Relaxed structures from a DFT study of these cases:
- a Si dangling bond (backed by one Ge, one O and one Si) with added SH near the interface of HfO2/SiO2 on Si0.75Ge0.25(001) strained to Si
- a Si dangling bond (backed by one Ge, one O and one Si) near the interface of HfO2/SiO2 on Si0.75Ge0.25(001) strained to Si

They can include metastable forms and reference structures, such as a clean host or a free molecule. Learned potentials proposed many of the starting structures, and made any amorphous part.

A periodic cell (Ge22H4Hf33O130SSi100), relaxed in r2SCAN:
290
Lattice="10.8885 0 0 0 10.8885 0 1.0626 -0.3853 38.1647" pbc="T T T"
O 2.842 2.757 0.076
O 8.311 8.128 0.126
Si 4.046 3.857 0.223
Si 9.474 9.266 0.202
Si 1.592 1.742 0.325
Si 1.995 7.051 0.293
Si 4.069 9.38 0.276
Si 7.203 6.975 0.402
Si 7.5 1.796 0.485
Si 9.141 3.564 0.483
Ge 2.826 0.049 1.536
Si 0.242 8.132 1.498
Si 8.512 0.045 1.633
Si 5.675 2.768 1.606
Si 3.068 5.499 1.636
Ge 5.586 8.174 1.627
Ge 8.301 5.382 1.73
Ge 0.065 2.746 1.761
Si 4.293 1.366 2.932
Ge 1.557 4.2 2.99
Si 9.808 6.781 2.957
Si 1.52 9.514 2.966
Ge 7.019 9.605 2.965
Si 6.916 4.083 3.131
Si 4.335 6.798 3.106
Si 9.766 1.284 3.171
Ge 8.401 8.15 4.341
Si 5.612 0.032 4.366
Ge 2.931 2.726 4.35
Si 8.346 2.704 4.423
Si 0.201 5.495 4.425
Si 2.912 8.191 4.364
Si 5.65 5.464 4.509
Si 0.258 10.834 4.464
Si 6.975 1.356 5.746
Si 1.567 6.839 5.744
Si 1.589 1.357 5.796
Si 4.257 4.094 5.777
Si 9.737 4.085 5.772
Si 7.042 6.821 5.818
Si 4.287 9.539 5.761
Si 9.74 9.508 5.768
Ge 8.354 -0.009 7.129
Ge 5.611 2.705 7.134
Si 2.967 0.031 7.158
Si 0.211 2.72 7.153
Ge 2.905 5.469 7.154
Si 8.412 5.462 7.162
Ge 11.069 8.13 7.156
Si 5.658 8.185 7.159
Si 9.737 1.355 8.516
Si 1.545 4.091 8.543
Ge 7.002 4.106 8.525
Si 4.316 6.808 8.534
Ge 1.573 9.543 8.523
Si 4.294 1.36 8.579
Si 9.726 6.787 8.591
Si 7.008 9.525 8.559
Si 5.686 0.016 9.929
Si 11.038 -0.028 9.887
Ge 8.356 2.685 9.936
Si 2.952 2.782 9.898
Si 11.097 5.434 9.943
Si 5.637 5.456 9.925
Ge 2.963 8.161 9.949
Si 8.365 8.171 9.937
Si 1.56 1.355 11.102
Si 4.322 4.111 11.347
Si 9.699 4.097 11.273
Si 1.566 6.788 11.322
Si 6.985 6.814 11.274
Si 4.372 9.545 11.286
Si 9.704 9.526 11.348
Si 7.001 1.33 11.388
Ge 2.952 0.085 12.509
Ge 11.044 2.603 12.497
Si 2.991 5.526 12.699
Ge 8.325 5.458 12.683
Ge 5.682 8.166 12.74
Si 11.101 8.157 12.684
Si 8.336 -0.041 12.787
Si 5.669 2.726 12.756
Ge 1.576 3.997 13.802
Si 1.638 9.576 13.888
Si 4.293 1.322 14.06
Si 9.755 1.311 14.057
Si 9.73 6.829 14.071
Si 6.985 4.097 14.169
Si 4.227 6.925 14.199
Ge 7.04 9.504 14.333
Si 10.942 5.163 15.126
Si 2.641 2.472 15.226
Si 0.523 0.164 15.292
Si 8.725 2.97 15.329
Si 5.827 5.756 15.449
Si 3.272 8.807 15.375
Si 5.078 10.428 15.391
Si 8.248 7.817 15.628
O 1.56 1.351 15.723
O 9.865 4.088 15.799
O 7.059 6.737 15.896
S 1.662 6.014 16.238
O 3.067 3.228 16.593
O 8.188 2.201 16.67
O 11.151 10.272 16.722
H 5.335 -0.011 16.79
O 5.105 5.405 16.869
O 2.528 8.816 16.879
H 1.054 6.85 17.084
O 8.891 8.062 17.128
Si 1.258 9.429 17.706
O 6.446 3.535 18.037
Si 2.581 3.351 18.132
Si 7.837 2.717 18.164
O 10.062 5.907 18.156
O 1.034 3.874 18.294
Si 5.292 4.645 18.273
Si 9.778 7.494 18.368
O 11.218 8.253 18.354
O 9.188 3.486 18.672
O 2.712 1.884 18.782
O 3.802 4.222 18.788
Si 10.49 4.472 18.825
O 1.871 10.289 18.921
O 7.431 1.501 19.125
O 5.936 5.561 19.448
Si 2.048 0.785 19.739
O 9.007 7.734 19.798
O 0.563 1.351 20.102
O 6.662 10.074 20.149
Si 7.523 0.553 20.418
O 10.702 4.75 20.393
O 9.124 0.279 20.595
Si 6.366 5.191 20.967
O 2.913 0.571 21.08
Si 10.37 1.058 21.239
O 7.811 4.541 21.255
Si 9.187 7.996 21.395
Hf 5.983 8.807 21.478
O 5.262 4.161 21.6
O 6.362 6.668 21.665
O 10.354 8.964 21.745
O 7.067 1.212 21.814
O 3.232 5.762 21.829
Hf 9.698 4.473 22.003
O 9.999 2.431 22.094
O 4.13 8.237 22.051
O 7.843 8.574 22.216
O 2.832 3.145 22.345
O 9.312 6.589 22.252
O 1.53 7.702 22.317
Si 3.869 4.37 22.36
O 11.012 0.288 22.515
Si 2.994 7.189 22.535
O 5.377 10.282 22.743
Hf 3.132 1.039 22.984
O 11.277 4.824 23.314
Hf 0.673 9.24 23.293
Hf 7.563 6.638 23.493
O 2.563 9.954 23.469
Hf 6.562 0.853 23.703
O 4.893 1.97 23.757
O 1.564 1.817 23.91
O 3.821 4.609 24.017
O 6.452 5.012 23.98
Hf 10.411 1.542 24.141
O 8.841 4.866 24.116
O 8.386 1.981 24.18
O 3.328 7.211 24.211
O 5.864 7.618 24.201
Hf 1.827 3.833 24.342
Hf 4.422 9.194 24.288
O 11.443 7.83 24.825
Hf 10.411 6.036 24.899
O 10.615 10.597 24.903
O 8.709 7.452 24.951
Hf 5.023 5.927 25.147
O 6.203 10.149 25.056
O 3.699 0.346 25.218
Hf 7.484 3.609 25.176
O 10.979 3.084 25.428
O 1.362 5.485 25.636
O 6.563 1.67 25.719
Hf 4.529 2.203 25.896
O 2.7 3.012 26.065
O 5.572 4.016 26.092
Hf 2.139 7.319 26.172
O 3.701 8.776 26.192
O 6.683 6.27 26.486
O 3.743 6.026 26.67
O 8.582 9.766 26.688
O 9.769 5.993 26.773
Hf 6.797 -0.249 26.923
Hf 8.279 7.584 26.947
O 1.436 0.773 27.008
O 1.263 9.117 27.032
Hf 10.501 10.414 26.955
O 7.98 3.755 27.068
Hf 3.001 10.473 27.067
O 9.905 1.449 27.189
Hf 0.922 2.713 27.321
O 4.675 0.879 27.517
O 6.474 8.809 27.718
Hf 6.492 4.91 28.053
O 1.93 6.902 28.234
O 9.956 7.943 28.183
O 7.252 1.125 28.356
O 10.372 3.909 28.364
Hf 8.859 2.49 28.537
O 2.224 3.788 28.48
O 4.889 3.654 28.605
Hf 3.359 5.469 28.652
O 8.004 6.169 28.711
Hf 9.936 5.85 28.913
O 5.207 6.378 29.009
O 2.752 9.719 29.027
O 10.602 10.331 29.037
Hf 0.816 8.507 29.14
Hf 5.583 1.873 29.366
O 0.909 1.862 29.505
Hf 5.749 8.318 29.549
O 7.282 3.464 29.563
O 5.395 10.475 29.821
O 3.713 1.5 30.055
O 11.051 6.93 30.274
O 9.263 1.876 30.432
Hf 2.342 2.962 30.359
O 2.893 5.104 30.54
O 7.366 8.194 30.526
Hf 10.884 0.485 30.745
Hf 3.592 10.354 30.679
O 9.519 4.661 30.895
O 4.384 8.459 31.046
O 0.901 9.354 31.047
O 5.834 2.498 31.396
Hf 7.913 3.236 31.553
O 1.931 0.848 31.758
O 1.037 3.68 31.808
Si 10.558 4.495 32.112
Si 7.692 8.396 32.095
O 3.484 3.37 32.23
O 7.055 4.922 32.225
Hf 11.146 7.86 32.301
O 9.863 0.085 32.434
O 2.374 7.203 32.417
O 9.153 7.835 32.363
O 7.443 9.944 32.463
Hf 2.495 5.175 32.615
Si 4.815 2.592 32.671
O 7.787 1.697 32.785
O 11.215 5.804 32.781
O 6.48 7.583 32.911
O 3.195 9.828 32.856
O 4.246 1.107 33.039
Si 8.389 0.237 33.076
Si 2.732 0.467 33.146
O 4.705 5.934 33.094
Hf 4.034 7.941 33.118
O 9.736 3.575 33.209
Si 6.355 5.929 33.242
O 5.425 3.311 34.003
O 11.181 8.711 34.091
O 1.906 0.771 34.462
O 2.42 5.175 34.576
O 8.243 0.049 34.698
O 7.166 5.828 34.654
Si 9.958 3.421 34.871
O 3.396 7.589 34.974
O 11.487 2.873 35.207
O 8.767 2.492 35.41
O 9.619 4.9 35.411
O 9.241 7.457 35.394
O 3.469 2.534 35.478
Si 5.096 2.786 35.53
Si 10.741 8.123 35.52
Si 1.937 1.953 35.583
Si 8.471 6.047 35.61
Si 2.42 6.425 35.599
Si 7.785 1.224 35.709
O 6.173 1.55 35.662
O 11.801 6.956 35.879
O 5.434 3.78 36.78
O 10.804 9.197 36.769
O 1.845 1.259 37.043
O 2.83 5.848 37.066
O 7.859 5.968 37.112
O 8.11 0.755 37.211
H 5.785 9.566 37.234
H 10.7 3.617 37.331
O 4.016 7.897 37.966

A periodic cell (Ge22H4Hf33O130SSi100), relaxed in r2SCAN:
290
Lattice="10.8885 0 0 0 10.8885 0 1.0626 -0.3853 38.1647" pbc="T T T"
O 2.844 2.761 0.081
O 8.313 8.131 0.131
Si 4.047 3.861 0.228
Si 9.476 9.27 0.206
Si 1.593 1.746 0.328
Si 1.997 7.055 0.296
Si 4.071 9.385 0.28
Si 7.205 6.979 0.405
Si 7.501 1.8 0.489
Si 9.142 3.567 0.487
Ge 2.826 0.052 1.54
Si 0.244 8.135 1.501
Si 8.512 0.048 1.637
Si 5.676 2.771 1.61
Si 3.068 5.503 1.64
Ge 5.588 8.177 1.631
Ge 8.302 5.385 1.734
Ge 0.066 2.748 1.765
Si 4.294 1.369 2.936
Ge 1.558 4.203 2.994
Si 9.809 6.783 2.96
Si 1.521 9.516 2.97
Ge 7.02 9.608 2.969
Si 6.917 4.085 3.136
Si 4.336 6.8 3.11
Si 9.767 1.287 3.175
Ge 8.402 8.152 4.345
Si 5.613 0.034 4.37
Ge 2.931 2.728 4.354
Si 8.346 2.705 4.427
Si 0.202 5.497 4.429
Si 2.912 8.192 4.369
Si 5.65 5.466 4.514
Si 0.258 10.835 4.469
Si 6.976 1.357 5.75
Si 1.567 6.839 5.748
Si 1.59 1.358 5.801
Si 4.257 4.096 5.782
Si 9.737 4.086 5.777
Si 7.043 6.823 5.822
Si 4.288 9.541 5.766
Si 9.741 9.509 5.772
Ge 8.354 -0.009 7.133
Ge 5.61 2.705 7.138
Si 2.968 0.032 7.162
Si 0.21 2.722 7.157
Ge 2.904 5.47 7.159
Si 8.412 5.463 7.166
Ge 11.069 8.129 7.16
Si 5.658 8.187 7.163
Si 9.738 1.355 8.52
Si 1.544 4.092 8.548
Ge 7 4.106 8.529
Si 4.315 6.81 8.539
Ge 1.574 9.542 8.526
Si 4.294 1.361 8.584
Si 9.726 6.786 8.597
Si 7.009 9.525 8.564
Si 5.687 0.017 9.935
Si 11.039 -0.03 9.888
Ge 8.354 2.684 9.939
Si 2.951 2.781 9.903
Si 11.096 5.433 9.949
Si 5.634 5.456 9.929
Si 8.365 8.17 9.942
Ge 2.963 8.162 9.954
Si 1.56 1.35 11.105
Si 9.697 4.093 11.276
Si 1.564 6.791 11.328
Si 6.982 6.813 11.277
Si 4.372 9.547 11.293
Si 7.001 1.331 11.396
Si 4.319 4.111 11.352
Si 9.707 9.526 11.351
Ge 2.951 0.084 12.52
Ge 11.04 2.592 12.497
Si 2.99 5.53 12.704
Ge 8.321 5.454 12.684
Ge 5.685 8.17 12.745
Si 11.099 8.159 12.691
Si 8.34 -0.042 12.791
Si 5.666 2.728 12.762
Ge 1.574 3.99 13.793
Si 1.641 9.573 13.901
Si 4.296 1.324 14.07
Si 9.76 1.302 14.067
Si 9.726 6.821 14.069
Si 6.985 4.095 14.176
Si 4.23 6.93 14.203
Ge 7.049 9.5 14.338
Si 10.944 5.151 15.112
Si 2.635 2.473 15.226
Si 0.53 0.158 15.31
Si 8.726 2.963 15.333
Si 3.278 8.816 15.392
Si 5.09 10.429 15.394
Si 5.829 5.758 15.454
Si 8.255 7.81 15.637
O 1.564 1.353 15.738
O 9.866 4.082 15.795
O 7.057 6.737 15.914
H 2.495 5.388 16.157
S 1.458 6.228 16.319
O 3.03 3.28 16.584
O 8.191 2.196 16.675
O 11.165 10.263 16.735
H 5.348 -0.011 16.792
O 5.081 5.405 16.867
O 2.572 8.869 16.906
O 8.908 8.064 17.126
Si 1.267 9.416 17.727
O 6.457 3.552 18.023
Si 2.575 3.346 18.142
Si 7.844 2.722 18.167
O 10.026 5.904 18.175
O 1.04 3.894 18.288
Si 5.295 4.647 18.274
Si 9.795 7.498 18.372
O 11.222 8.262 18.381
O 9.199 3.477 18.677
O 2.71 1.87 18.758
O 3.807 4.21 18.787
Si 10.49 4.481 18.83
O 1.863 10.284 18.95
O 7.418 1.516 19.133
O 5.931 5.566 19.448
Si 2.051 0.787 19.745
O 9.008 7.747 19.799
O 0.576 1.377 20.112
O 6.669 10.085 20.153
Si 7.528 0.564 20.422
O 10.712 4.746 20.399
O 9.133 0.3 20.586
Si 6.367 5.2 20.969
O 2.927 0.593 21.081
Si 10.376 1.075 21.241
O 7.812 4.55 21.253
Si 9.187 8.006 21.394
Hf 5.984 8.818 21.48
O 5.262 4.17 21.603
O 6.361 6.677 21.665
O 7.078 1.218 21.822
O 3.235 5.774 21.832
O 10.348 8.977 21.759
Hf 9.7 4.485 22.005
O 9.999 2.442 22.101
O 4.131 8.249 22.055
O 7.841 8.581 22.219
O 9.312 6.598 22.251
O 1.531 7.715 22.319
O 2.833 3.158 22.35
Si 3.87 4.382 22.365
O 11.018 0.301 22.515
Si 2.995 7.202 22.538
O 5.38 10.293 22.746
Hf 3.135 1.052 22.989
O 11.278 4.836 23.319
Hf 0.674 9.252 23.296
Hf 7.565 6.65 23.494
O 2.566 9.968 23.47
Hf 6.564 0.863 23.709
O 4.896 1.981 23.761
O 1.567 1.83 23.914
O 3.823 4.621 24.021
O 6.453 5.024 23.983
Hf 10.413 1.554 24.142
O 8.843 4.878 24.119
O 8.387 1.993 24.187
O 3.329 7.223 24.214
O 5.865 7.629 24.203
Hf 1.828 3.845 24.346
Hf 4.423 9.205 24.29
O 11.444 7.841 24.829
Hf 10.412 6.046 24.903
O 10.617 10.609 24.905
O 8.71 7.462 24.954
O 6.204 10.158 25.061
O 3.701 0.358 25.223
Hf 7.485 3.621 25.179
Hf 5.025 5.939 25.15
O 10.979 3.095 25.432
O 1.363 5.495 25.64
O 6.564 1.68 25.725
Hf 4.53 2.214 25.902
O 2.702 3.023 26.069
O 5.573 4.027 26.094
Hf 2.141 7.33 26.175
O 3.702 8.787 26.195
O 6.684 6.28 26.49
O 3.745 6.036 26.674
O 8.585 9.775 26.691
O 9.77 6.003 26.777
Hf 6.799 -0.24 26.927
O 1.438 0.783 27.012
Hf 8.28 7.594 26.95
O 1.264 9.127 27.035
Hf 10.503 10.425 26.957
O 7.981 3.764 27.072
Hf 3.003 10.483 27.071
O 9.907 1.459 27.193
Hf 0.923 2.723 27.324
O 4.677 0.889 27.522
O 6.477 8.818 27.722
Hf 6.493 4.92 28.056
O 1.931 6.913 28.238
O 9.957 7.952 28.188
O 7.254 1.134 28.361
O 10.373 3.919 28.368
Hf 8.861 2.5 28.541
O 2.225 3.798 28.484
O 4.89 3.662 28.607
Hf 3.36 5.479 28.655
O 8.005 6.178 28.715
Hf 9.936 5.859 28.917
O 5.208 6.387 29.013
O 2.753 9.728 29.031
O 10.603 10.34 29.04
Hf 0.817 8.516 29.143
Hf 5.585 1.882 29.37
O 0.91 1.871 29.509
O 7.283 3.473 29.567
Hf 5.75 8.327 29.553
O 5.397 10.483 29.824
O 3.715 1.508 30.06
O 11.053 6.939 30.278
O 9.264 1.885 30.436
Hf 2.344 2.971 30.362
O 2.895 5.113 30.543
O 7.367 8.201 30.53
Hf 10.885 0.494 30.748
Hf 3.594 10.363 30.683
O 9.52 4.67 30.899
O 4.385 8.467 31.049
O 0.902 9.363 31.051
O 5.836 2.507 31.4
Hf 7.914 3.245 31.557
O 1.932 0.857 31.762
O 1.038 3.69 31.811
Si 10.559 4.504 32.116
Si 7.694 8.404 32.099
O 3.484 3.379 32.234
O 7.056 4.931 32.229
Hf 11.147 7.869 32.304
O 9.864 0.094 32.437
O 2.374 7.212 32.421
O 9.154 7.844 32.368
O 7.444 9.953 32.466
Hf 2.496 5.184 32.618
Si 4.816 2.6 32.675
O 7.788 1.705 32.789
O 11.216 5.813 32.785
O 6.481 7.592 32.916
O 3.197 9.836 32.861
O 4.247 1.115 33.043
Si 8.39 0.245 33.078
Si 2.734 0.474 33.149
O 4.706 5.942 33.097
Hf 4.036 7.949 33.121
O 9.738 3.582 33.212
Si 6.356 5.938 33.245
O 5.426 3.319 34.007
O 11.183 8.719 34.095
O 1.908 0.778 34.466
O 2.422 5.182 34.579
O 8.245 0.056 34.701
O 7.168 5.835 34.658
Si 9.961 3.428 34.874
O 3.398 7.596 34.978
O 11.49 2.881 35.21
O 8.771 2.498 35.415
O 9.621 4.907 35.415
O 9.243 7.463 35.398
O 3.471 2.54 35.482
Si 5.099 2.793 35.533
Si 10.743 8.13 35.524
Si 1.939 1.96 35.586
Si 8.473 6.054 35.614
Si 2.422 6.433 35.601
Si 7.788 1.23 35.712
O 6.175 1.558 35.665
O 11.803 6.963 35.883
O 5.436 3.785 36.785
O 10.805 9.203 36.774
O 1.846 1.266 37.047
O 2.831 5.853 37.069
O 7.86 5.973 37.115
O 8.111 0.761 37.214
H 5.787 9.572 37.238
H 10.703 3.62 37.335
O 4.019 7.901 37.97

A periodic cell (Ge22H4Hf33O130SSi100), relaxed in r2SCAN:
290
Lattice="10.8885 0 0 0 10.8885 0 1.0626 -0.3853 38.1647" pbc="T T T"
O 2.803 2.762 0.079
O 8.266 8.135 0.125
Si 4.012 3.854 0.225
Si 9.438 9.263 0.201
Si 1.556 1.742 0.321
Si 1.954 7.048 0.291
Si 4.021 9.384 0.278
Si 7.165 6.974 0.394
Si 7.462 1.794 0.484
Si 9.096 3.564 0.483
Ge 2.778 0.049 1.54
Si 0.195 8.123 1.498
Si 8.467 0.04 1.632
Si 5.631 2.76 1.606
Si 3.022 5.496 1.635
Ge 5.538 8.167 1.619
Ge 8.252 5.38 1.73
Ge 10.908 2.739 1.755
Si 4.242 1.366 2.935
Ge 1.504 4.199 2.986
Si 9.754 6.78 2.958
Si 1.466 9.513 2.965
Ge 6.966 9.602 2.96
Si 6.863 4.082 3.131
Si 4.281 6.798 3.104
Si 9.715 1.284 3.17
Ge 2.873 2.724 4.349
Ge 8.341 8.147 4.342
Si 5.556 0.027 4.364
Si 8.29 2.7 4.422
Si 0.144 5.49 4.423
Si 2.854 8.19 4.363
Si 5.587 5.459 4.508
Si 0.199 10.83 4.466
Si 6.916 1.352 5.745
Si 1.504 6.837 5.74
Si 1.526 1.358 5.796
Si 4.194 4.09 5.78
Si 9.674 4.085 5.772
Si 6.971 6.821 5.815
Si 4.224 9.54 5.762
Si 9.677 9.507 5.769
Ge 8.286 -0.015 7.133
Ge 5.545 2.695 7.135
Si 2.901 0.033 7.157
Si 11.032 2.719 7.154
Ge 2.836 5.468 7.151
Si 8.334 5.455 7.154
Ge 10.999 8.122 7.155
Si 5.588 8.186 7.162
Si 9.665 1.356 8.516
Si 1.473 4.096 8.543
Ge 6.928 4.098 8.527
Si 4.241 6.808 8.534
Ge 1.501 9.544 8.514
Si 4.227 1.354 8.587
Si 9.633 6.785 8.581
Si 6.935 9.525 8.569
Si 10.961 -0.034 9.879
Ge 8.275 2.673 9.944
Si 2.89 2.791 9.893
Si 10.99 5.429 9.925
Si 5.561 5.455 9.922
Ge 2.883 8.162 9.944
Si 8.279 8.162 9.946
Si 5.61 0.007 9.953
Si 1.492 1.356 11.073
Si 9.608 4.092 11.279
Si 1.433 6.811 11.282
Si 6.894 6.803 11.29
Si 4.301 9.518 11.307
Si 9.613 9.532 11.345
Si 6.92 1.333 11.418
Si 4.245 4.129 11.355
Ge 2.881 0.092 12.484
Ge 10.968 2.584 12.47
Si 2.845 5.55 12.635
Ge 8.23 5.449 12.705
Si 10.997 8.173 12.688
Si 8.247 -0.066 12.813
Si 5.6 2.755 12.787
Ge 5.584 8.112 12.793
Ge 1.501 3.985 13.759
Si 1.538 9.621 13.864
Si 4.226 1.317 14.037
Si 9.71 1.283 14.041
Si 9.632 6.823 14.072
Si 6.968 4.058 14.24
Si 3.952 6.987 14.177
Ge 6.967 9.446 14.372
Si 10.885 5.16 15.07
Si 2.585 2.482 15.187
Si 0.47 0.195 15.307
Si 8.731 2.939 15.318
O 4.559 5.966 15.319
Si 3.161 8.892 15.355
Si 5.015 10.441 15.381
O 1.505 1.389 15.745
Si 8.194 7.766 15.71
O 9.839 4.087 15.787
Si 5.967 5.449 15.938
O 7.016 6.695 16.091
H 2.418 5.465 16.152
S 1.371 6.302 16.236
O 3.058 3.302 16.51
O 8.229 2.186 16.676
O 11.101 10.297 16.728
H 5.247 0.016 16.78
O 2.504 8.902 16.884
O 8.928 8.059 17.154
Si 1.233 9.489 17.723
Si 2.692 3.448 18.083
Si 7.991 2.661 18.202
O 6.586 3.459 18.237
Si 5.527 4.684 18.16
O 10.074 5.927 18.231
O 1.164 4.009 18.27
Si 9.823 7.521 18.41
O 11.221 8.341 18.434
O 3.959 4.367 18.568
O 9.351 3.441 18.658
O 2.828 2.013 18.797
Si 10.592 4.502 18.841
O 1.891 10.417 18.867
O 7.637 1.393 19.104
O 6.066 5.627 19.386
Si 2.127 0.886 19.712
O 9.037 7.762 19.837
O 0.652 1.463 20.103
O 6.784 10.03 20.157
Si 7.66 0.497 20.431
O 10.799 4.729 20.418
O 9.261 0.242 20.642
Si 6.441 5.203 20.915
O 2.999 0.611 21.037
Si 10.487 1.08 21.244
O 7.877 4.537 21.223
Si 9.228 8.002 21.43
O 5.307 4.189 21.529
Hf 6.046 8.789 21.478
O 6.427 6.661 21.654
O 7.17 1.181 21.803
O 3.27 5.767 21.817
O 10.377 8.979 21.816
Hf 9.754 4.474 22.004
O 4.188 8.231 22.041
O 10.065 2.427 22.115
O 2.892 3.151 22.315
Si 3.928 4.377 22.328
O 9.363 6.582 22.261
O 1.584 7.719 22.306
O 7.885 8.563 22.262
O 11.178 0.315 22.496
Si 3.044 7.194 22.527
O 5.442 10.274 22.732
Hf 3.182 1.049 22.954
O 11.332 4.831 23.317
Hf 0.744 9.252 23.303
Hf 7.61 6.628 23.499
O 2.644 9.962 23.452
Hf 6.623 0.846 23.688
O 4.947 1.957 23.732
O 1.643 1.842 23.924
O 3.886 4.606 23.991
O 6.5 4.998 23.974
Hf 10.482 1.556 24.133
O 8.894 4.861 24.117
O 8.448 1.975 24.185
O 3.376 7.21 24.204
O 5.91 7.609 24.197
Hf 1.892 3.851 24.338
Hf 4.478 9.197 24.283
O 11.498 7.833 24.827
Hf 10.461 6.039 24.899
O 10.671 10.606 24.887
O 8.758 7.447 24.953
O 6.257 10.147 25.047
Hf 5.07 5.92 25.14
O 3.752 0.348 25.224
Hf 7.535 3.602 25.174
O 11.03 3.091 25.423
O 1.412 5.488 25.638
O 6.609 1.668 25.706
Hf 4.573 2.199 25.881
O 2.756 3.029 26.066
O 5.62 4.012 26.089
Hf 2.191 7.324 26.172
O 3.748 8.781 26.188
O 6.727 6.271 26.479
O 3.792 6.025 26.666
O 8.634 9.766 26.679
O 9.817 5.993 26.773
Hf 6.853 -0.246 26.913
Hf 8.324 7.583 26.945
Hf 10.551 10.422 26.945
O 1.483 0.781 27
O 1.309 9.123 27.029
O 8.023 3.755 27.067
Hf 3.048 10.479 27.065
O 9.948 1.454 27.182
Hf 0.965 2.719 27.315
O 4.716 0.895 27.517
O 6.519 8.818 27.714
Hf 6.532 4.913 28.046
O 1.979 6.91 28.233
O 9.997 7.941 28.183
O 7.291 1.128 28.351
O 10.413 3.91 28.363
Hf 8.901 2.49 28.534
O 2.259 3.791 28.48
O 4.925 3.669 28.607
Hf 3.404 5.468 28.651
O 8.044 6.169 28.705
Hf 9.975 5.849 28.912
O 5.246 6.386 29.005
O 2.79 9.726 29.028
O 10.64 10.334 29.025
Hf 0.854 8.508 29.137
Hf 5.616 1.879 29.357
O 0.938 1.863 29.499
Hf 5.777 8.327 29.541
O 7.315 3.46 29.557
O 5.43 10.485 29.819
O 3.745 1.508 30.05
O 11.09 6.929 30.272
O 9.294 1.878 30.431
Hf 2.367 2.964 30.355
O 2.923 5.108 30.536
O 7.392 8.193 30.518
Hf 10.911 0.485 30.739
Hf 3.629 10.365 30.678
O 9.541 4.665 30.888
O 4.415 8.468 31.045
O 0.919 9.356 31.044
O 5.856 2.505 31.393
Hf 7.936 3.237 31.548
O 1.955 0.852 31.749
O 1.057 3.686 31.801
Si 10.578 4.5 32.107
Si 7.713 8.392 32.088
O 3.5 3.371 32.227
O 7.071 4.922 32.215
Hf 11.164 7.863 32.296
O 9.885 0.084 32.428
O 2.391 7.209 32.412
O 9.172 7.827 32.356
O 7.465 9.941 32.456
Hf 2.514 5.179 32.607
Si 4.833 2.596 32.666
O 7.807 1.694 32.776
O 11.233 5.807 32.779
O 6.498 7.581 32.903
O 3.214 9.831 32.855
O 4.265 1.109 33.033
Si 8.409 0.235 33.068
Si 2.75 0.469 33.14
O 4.717 5.935 33.082
Hf 4.051 7.944 33.114
O 9.748 3.579 33.2
Si 6.367 5.928 33.229
O 5.431 3.317 34.002
O 11.183 8.717 34.089
O 1.913 0.772 34.45
O 2.433 5.175 34.569
O 7.17 5.822 34.645
O 8.253 0.05 34.691
Si 9.962 3.422 34.863
O 3.409 7.587 34.97
O 11.489 2.875 35.2
O 8.769 2.493 35.401
O 9.621 4.9 35.407
O 9.242 7.453 35.389
O 3.469 2.528 35.474
Si 5.096 2.785 35.524
Si 10.74 8.124 35.514
O 6.174 1.551 35.649
Si 1.936 1.951 35.573
Si 8.471 6.044 35.603
Si 2.425 6.426 35.589
Si 7.786 1.224 35.697
O 11.806 6.961 35.867
O 5.42 3.77 36.786
O 10.787 9.19 36.771
O 1.827 1.256 37.032
O 2.817 5.842 37.06
O 7.846 5.963 37.101
O 8.097 0.756 37.202
H 5.734 9.574 37.236
H 10.656 3.613 37.33
O 3.962 7.906 37.97
